Relaxed structures: MoTeS on PdSe2

In the stack, the two sheets are strained by up to about 3% to share a cell.

The stack (Mo20Pd12S20Se24Te20), relaxed in r2SCAN+rVV10:
96
Lattice="12.4081 0 0 4.6483 15.8472 0 0 0 22.0936" pbc="T T F"
Se 5.355 0.355 6.97
Se 2.65 2.216 6.979
Se 10.278 2.993 7.002
Se 7.563 4.86 6.976
Se 2.779 5.632 6.999
Se 12.477 7.494 6.983
Se 7.689 8.28 6.99
Se 4.983 10.143 6.969
Se 12.597 10.92 6.985
Se 9.889 12.776 6.979
Se 5.109 13.56 6.997
Se 14.801 15.434 6.956
Pd 8.661 1.322 7.775
Pd 4.905 2.638 7.771
Pd 1.164 3.958 7.778
Pd 9.817 5.276 7.775
Pd 6.077 6.607 7.776
Pd 2.327 7.918 7.77
Pd 10.991 9.243 7.773
Pd 7.237 10.562 7.773
Pd 3.495 11.889 7.768
Pd 12.144 13.202 7.772
Pd 8.401 14.521 7.769
Pd 4.648 15.842 7.77
Se 2.263 0.417 8.531
Se 11.955 2.28 8.532
Se 7.162 3.074 8.537
Se 4.455 4.932 8.532
Se 12.076 5.702 8.543
Se 9.36 7.574 8.525
Se 4.589 8.365 8.544
Se 14.286 10.212 8.498
Se 9.5 10.992 8.549
Se 6.776 12.846 8.537
Se 14.409 13.653 8.521
Se 11.669 15.494 8.509
S 10.807 0.69 11.731
S 5.068 2.278 11.726
S 8.417 3.068 11.747
S 11.738 3.873 11.741
S 2.655 4.655 11.736
S 6.003 5.447 11.732
S 9.339 6.235 11.742
S 12.67 7.044 11.747
S 3.588 7.817 11.743
S 6.931 8.618 11.726
S 10.265 9.409 11.738
S 4.523 10.995 11.724
S 7.859 11.789 11.74
S 11.195 12.58 11.729
S 5.45 14.171 11.732
S 8.788 14.956 11.727
S 1.726 1.498 11.751
S 13.587 10.202 11.768
S 14.527 13.361 11.768
S 12.138 15.747 11.761
Mo 0.298 0.178 13.203
Mo 3.635 0.969 13.196
Mo 6.973 1.764 13.202
Mo 10.309 2.551 13.205
Mo 1.229 3.352 13.209
Mo 4.563 4.139 13.195
Mo 7.903 4.929 13.201
Mo 11.236 5.727 13.207
Mo 2.157 6.514 13.207
Mo 5.498 7.308 13.196
Mo 8.828 8.099 13.199
Mo 12.162 8.892 13.215
Mo 3.091 9.686 13.202
Mo 6.424 10.475 13.195
Mo 9.762 11.271 13.2
Mo 13.088 12.062 13.217
Mo 4.024 12.851 13.204
Mo 7.353 13.65 13.197
Mo 10.689 14.437 13.2
Mo 14.03 15.231 13.213
Te 10.812 0.696 15.091
Te 1.736 1.487 15.086
Te 5.068 2.28 15.081
Te 8.404 3.072 15.088
Te 11.737 3.865 15.09
Te 2.668 4.656 15.088
Te 5.998 5.448 15.081
Te 9.332 6.242 15.086
Te 12.668 7.032 15.094
Te 3.597 7.826 15.084
Te 6.928 8.619 15.081
Te 10.258 9.412 15.087
Te 13.6 10.202 15.096
Te 4.527 10.994 15.084
Te 7.857 11.788 15.081
Te 11.188 12.582 15.089
Te 14.53 13.371 15.095
Te 5.456 14.165 15.085
Te 8.788 14.958 15.081
Te 12.121 15.751 15.088
